Relaxed point defects in TbSe (Fm-3m)

Each is one defect in a periodic cell, named by the atoms that it adds and removes. Nearby atoms may have rearranged, and its site needn't be the most stable one. Unless it was free, the lattice is the bulk crystal's, which may come from another functional.

One Se vacancy (Se26Tb27), relaxed in r2SCAN+rVV10:
53
Lattice="8.6107 0 -8.6107 0 -8.6107 -8.6107 -17.2214 17.2214 17.2214" pbc="T T T"
Tb 5.737 -5.74 -11.484
Se 2.87 -5.74 -11.441
Tb 0.044 -2.915 -8.566
Se 2.87 -2.861 -8.62
Se -2.83 -5.74 -5.74
Se -0.009 -2.861 -5.74
Se -2.861 -0.009 -5.74
Tb 0.003 0.003 -5.74
Se 2.87 -0.04 -5.74
Tb 5.737 0.003 -5.74
Se -2.852 -2.852 -2.852
Se -5.74 -0.009 -2.861
Tb -2.915 0.044 -2.915
Se -0.018 -0.018 -2.852
Tb 2.87 0.003 -2.873
Se -2.861 2.87 -2.861
Tb 0.003 2.87 -2.873
Tb -5.74 0.003 0.003
Se -2.852 -0.018 -0.018
Tb -8.608 2.87 0.003
Se -5.74 2.87 -0.04
Tb -2.873 2.87 0.003
Se -0.009 2.87 -0.009
Tb -5.74 5.737 0.003
Se -2.852 5.759 -0.018
Se -8.651 2.87 2.87
Tb -5.74 2.87 2.87
Se -11.472 5.75 2.87
Tb -8.608 5.737 2.87
Tb -2.873 5.737 2.87
Se -5.74 5.781 2.87
Se -8.62 8.601 2.87
Tb -5.74 8.698 2.87
Se -14.351 5.75 5.75
Tb -11.525 5.696 5.696
Tb -5.74 5.737 5.737
Tb -8.566 8.655 5.696
Se -8.62 11.481 5.75
Tb -5.74 11.481 5.653
Se -8.629 5.759 5.759
Se -11.463 8.592 5.759
Se -14.351 8.601 8.601
Se -8.629 8.592 8.592
Se -11.472 11.481 8.601
Se -8.629 14.369 8.592
Tb -17.177 8.655 8.655
Tb -11.525 8.655 8.655
Tb -14.351 11.481 8.698
Tb -11.525 14.307 8.655
Tb -17.134 11.481 11.481
Tb -11.568 11.481 11.481
Tb -14.351 14.264 11.481
Tb -17.177 14.307 14.307
